Relaxed structures from a DFT study of perovskite SrTiO3 with 1 La for Sr and 1 Al for Ti in 4 formula units; lowest arrangement found, (001) film clamped to the lattice of LaNiO3

They can include metastable forms, forms that only their symmetry keeps from distorting, and reference structures, such as a clean host or a free molecule. Many lattices were held, and may come from another functional. Learned potentials proposed many of the starting structures, and made any amorphous part.

A crystal, started in the perovskite structure (AlLaSr3Ti3O12), relaxed in PBEsol while clamped as a (001) film:
{"group": "P2", "cell": {"a": 5.368, "b": 7.855, "c": 5.368, "beta": 90.0}, "sites": [["Al", "1a", 0, 0.7447, 0], ["La", "1c", 0.5, 0.5066, 0], ["O", "1a", 0, 0.4946, 0], ["O", "1a", 0, 0.9947, 0], ["O", "1d", 0.5, 0.4938, 0.5], ["O", "1d", 0.5, 0.9958, 0.5], ["O", "2e", 0.2057, 0.2447, 0.704], ["O", "2e", 0.2351, 0.7419, 0.2599], ["O", "2e", 0.2651, 0.7389, 0.7711], ["O", "2e", 0.301, 0.2524, 0.2002], ["Sr", "1b", 0, 0.503, 0.5], ["Sr", "1b", 0, 0.9837, 0.5], ["Sr", "1c", 0.5, 0.987, 0], ["Ti", "1a", 0, 0.2408, 0], ["Ti", "1d", 0.5, 0.2436, 0.5], ["Ti", "1d", 0.5, 0.7474, 0.5]]}

A crystal, started in the perovskite structure (AlLaSr3Ti3O12), relaxed in r2SCAN+rVV10 while clamped as a (001) film:
{"group": "P2", "cell": {"a": 5.382, "b": 7.857, "c": 5.382, "beta": 90.0}, "sites": [["Al", "1a", 0, 0.745, 0], ["La", "1c", 0.5, 0.5064, 0], ["O", "1a", 0, 0.4953, 0], ["O", "1a", 0, 0.9943, 0], ["O", "1d", 0.5, 0.494, 0.5], ["O", "1d", 0.5, 0.9957, 0.5], ["O", "2e", 0.2093, 0.2451, 0.7077], ["O", "2e", 0.2388, 0.7421, 0.2555], ["O", "2e", 0.2605, 0.7398, 0.767], ["O", "2e", 0.297, 0.2515, 0.2042], ["Sr", "1b", 0, 0.5032, 0.5], ["Sr", "1b", 0, 0.9836, 0.5], ["Sr", "1c", 0.5, 0.9867, 0], ["Ti", "1a", 0, 0.2402, 0], ["Ti", "1d", 0.5, 0.2431, 0.5], ["Ti", "1d", 0.5, 0.7474, 0.5]]}

A crystal, started in the perovskite structure (AlLaSr3Ti3O12), relaxed in LDA while clamped as a (001) film:
{"group": "P2", "cell": {"a": 5.316, "b": 7.795, "c": 5.316, "beta": 90.0}, "sites": [["Al", "1a", 0, 0.7451, 0], ["La", "1c", 0.5, 0.5065, 0], ["O", "1a", 0, 0.4947, 0], ["O", "1a", 0, 0.9944, 0], ["O", "1d", 0.5, 0.4938, 0.5], ["O", "1d", 0.5, 0.9959, 0.5], ["O", "2e", 0.2036, 0.2448, 0.702], ["O", "2e", 0.2348, 0.742, 0.2597], ["O", "2e", 0.2646, 0.7394, 0.771], ["O", "2e", 0.3028, 0.2519, 0.1984], ["Sr", "1b", 0, 0.5035, 0.5], ["Sr", "1b", 0, 0.9834, 0.5], ["Sr", "1c", 0.5, 0.9866, 0], ["Ti", "1a", 0, 0.2406, 0], ["Ti", "1d", 0.5, 0.2433, 0.5], ["Ti", "1d", 0.5, 0.7476, 0.5]]}
